Relaxed point defects in TeMgPb2O6 (R-3)

Each is one defect in a periodic cell, named by the atoms that it adds and removes. Nearby atoms may have rearranged, and its site needn't be the most stable one. Unless it was free, the lattice is the bulk crystal's, which may come from another functional.

Sb in place of one Te atom (Mg6O36Pb12SbTe5, atomic moments summing to 0.9 μB), loosely relaxed in HSE06:
60
Lattice="2.8225 1.6296 -9.1533 -2.8225 8.1478 -4.5766 5.645 6.5182 4.5766" pbc="T T T"
O 1.371 7.099 -10.323
Pb -0.004 9.796 -10.334
O 2.604 9.861 -10.274
Te 2.832 11.404 -9.157
Sb 2.818 1.652 -9.138
O 1.24 5.42 -8.167
O 4.157 10.449 -8.156
O 3.106 3.217 -7.992
O 4.282 5.872 -7.983
O 0.277 8.01 -8.014
Pb 2.88 8.176 -8.006
O 1.487 10.741 -7.961
O 3.065 12.942 -8.039
Pb 5.713 13.047 -8.008
Mg 2.825 4.903 -6.861
Mg 0.007 9.773 -6.876
Mg 5.634 9.793 -6.864
O 1.281 3.843 -5.898
O 4.169 8.737 -5.832
O -1.481 8.829 -5.827
Pb 5.671 6.504 -5.748
Pb -0.086 6.552 -5.701
O 2.531 6.591 -5.693
Pb 2.786 11.403 -5.73
O 5.326 11.506 -5.705
O 4.302 4.179 -5.571
O 4.323 14.018 -5.568
O 1.525 9.127 -5.534
O 7.006 9.212 -5.451
Te 2.856 8.126 -4.594
Te 5.623 13.019 -4.578
O 1.35 2.331 -3.638
O 4.16 7.149 -3.605
O 1.337 12.092 -3.578
O 0.283 4.813 -3.509
O -1.485 7.164 -3.541
O 3.307 9.683 -3.481
Pb 2.884 4.886 -3.41
Pb 5.798 9.707 -3.424
Pb -0.07 9.766 -3.424
O 4.24 12.456 -3.378
O 1.515 7.568 -3.35
O 7.007 7.636 -3.311
Mg 0.007 6.508 -2.291
Mg 5.637 6.515 -2.274
Mg 2.826 11.407 -2.283
O 4.172 5.539 -1.201
Pb 2.78 8.127 -1.152
O 1.354 10.419 -1.203
Pb -0.007 3.224 -1.137
O 2.601 3.355 -1.131
O 5.336 8.268 -1.15
O 2.514 13.138 -1.141
O 1.504 5.839 -1.014
O 4.281 10.766 -0.959
Te 2.828 4.887 -0.003
Te 5.625 9.78 -0.015
O 3.064 6.423 1.123
Pb 5.717 6.471 1.186
O 4.299 9.166 1.22

Sb in place of one Te atom (Mg6O36Pb12SbTe5, charge -1), loosely relaxed in HSE06:
60
Lattice="2.8225 1.6296 -9.1533 -2.8225 8.1478 -4.5766 5.645 6.5182 4.5766" pbc="T T T"
Pb -0.02 9.774 -10.388
O 2.664 9.861 -10.269
O 1.442 7.152 -10.24
Te 0.001 6.516 -9.155
Te 2.82 11.405 -9.149
O 1.262 5.598 -8.054
O 4.203 5.889 -8.074
O 1.385 10.771 -8.056
O 2.984 3.228 -8.012
O 0.162 8.066 -8.045
Pb 2.817 8.126 -7.998
O 4.071 10.472 -8.044
O 2.983 12.953 -8.033
Pb 5.668 13.094 -8.031
Mg 2.824 4.899 -6.857
Mg 0.004 9.779 -6.878
Mg 5.64 9.787 -6.873
O 1.44 3.894 -5.664
O 4.394 4.191 -5.677
Pb 5.709 6.542 -5.711
Pb -0.054 6.565 -5.691
O 2.666 6.6 -5.692
O -1.343 8.805 -5.699
O 4.267 8.789 -5.656
O 1.58 9.07 -5.699
O 7.173 9.098 -5.717
Pb 2.827 11.422 -5.728
O 5.481 11.482 -5.685
O 4.398 13.955 -5.692
Te 0.001 3.262 -4.577
Te 2.825 8.147 -4.578
O 1.247 2.344 -3.459
O 0.16 4.817 -3.474
O 4.064 7.224 -3.453
O 1.375 7.509 -3.504
O 6.993 7.494 -3.45
O 2.976 9.696 -3.464
Pb 5.701 9.729 -3.463
O 1.25 12.115 -3.473
O 4.203 12.401 -3.494
Pb 2.818 4.868 -3.436
O -1.527 7.202 -3.44
Pb -0.068 9.741 -3.448
Mg 0.005 6.51 -2.281
Mg 5.64 6.516 -2.278
Mg 2.822 11.394 -2.299
Pb 2.831 8.164 -1.151
Pb -0.019 3.195 -1.121
O 2.666 3.344 -1.119
O 4.263 5.524 -1.095
O 1.575 5.824 -1.117
O 5.483 8.231 -1.11
O 1.441 10.413 -1.079
O 4.381 10.698 -1.102
O 2.662 13.072 -1.147
Sb -0.001 0.002 -0.002
Te 2.823 4.894 -0.005
O 2.982 6.444 1.106
O 4.2 9.148 1.081
Pb 5.656 6.509 1.236

Sb in place of one Te atom (Mg6O36Pb12SbTe5, charge +1), loosely relaxed in HSE06:
60
Lattice="2.8225 1.6296 -9.1533 -2.8225 8.1478 -4.5766 5.645 6.5182 4.5766" pbc="T T T"
O 1.412 7.055 -10.252
Pb 0.039 9.788 -10.31
O 2.646 9.844 -10.27
Te 2.843 11.4 -9.165
Sb 2.804 1.68 -9.119
O 1.086 5.264 -8.158
O 4.171 10.462 -8.157
O 3.095 3.241 -7.987
O 4.234 5.879 -8.026
O 0.289 7.956 -7.968
Pb 2.9 8.189 -8.042
O 1.494 10.716 -7.978
O 3.059 12.932 -8.038
Pb 5.699 13.005 -7.985
Mg 2.826 4.901 -6.857
Mg 0.011 9.768 -6.87
Mg 5.62 9.799 -6.842
O 1.202 3.809 -6.004
O 4.183 8.648 -5.904
Pb 5.659 6.47 -5.785
O -1.533 8.876 -5.84
Pb 2.763 11.417 -5.77
O 5.267 11.559 -5.77
Pb -0.102 6.556 -5.702
O 2.48 6.569 -5.693
O 4.302 4.154 -5.582
O 4.356 14.092 -5.574
O 1.589 9.177 -5.468
O 6.9 9.285 -5.319
Te 2.912 8.093 -4.617
Te 5.587 13.013 -4.586
O 1.371 2.349 -3.701
O 4.188 7.073 -3.654
O 1.297 12.053 -3.551
O 0.301 4.827 -3.547
O -1.518 7.183 -3.508
O 3.648 9.674 -3.515
Pb 2.911 4.865 -3.374
Pb 5.86 9.673 -3.36
Pb -0.053 9.766 -3.406
O 4.165 12.505 -3.406
O 1.588 7.661 -3.314
O 6.946 7.742 -3.263
Mg 0.011 6.506 -2.297
Mg 5.63 6.515 -2.267
Mg 2.838 11.432 -2.269
O 4.198 5.525 -1.177
O 5.285 8.301 -1.19
O 1.365 10.411 -1.219
Pb 0.025 3.244 -1.127
O 2.625 3.352 -1.149
O 1.528 5.819 -1.053
Pb 2.752 8.096 -1.11
O 2.476 13.193 -1.128
O 4.26 10.797 -0.938
Te 2.831 4.875 -0.003
Te 5.601 9.782 -0.019
O 3.05 6.415 1.113
Pb 5.712 6.483 1.169
O 4.308 9.165 1.24
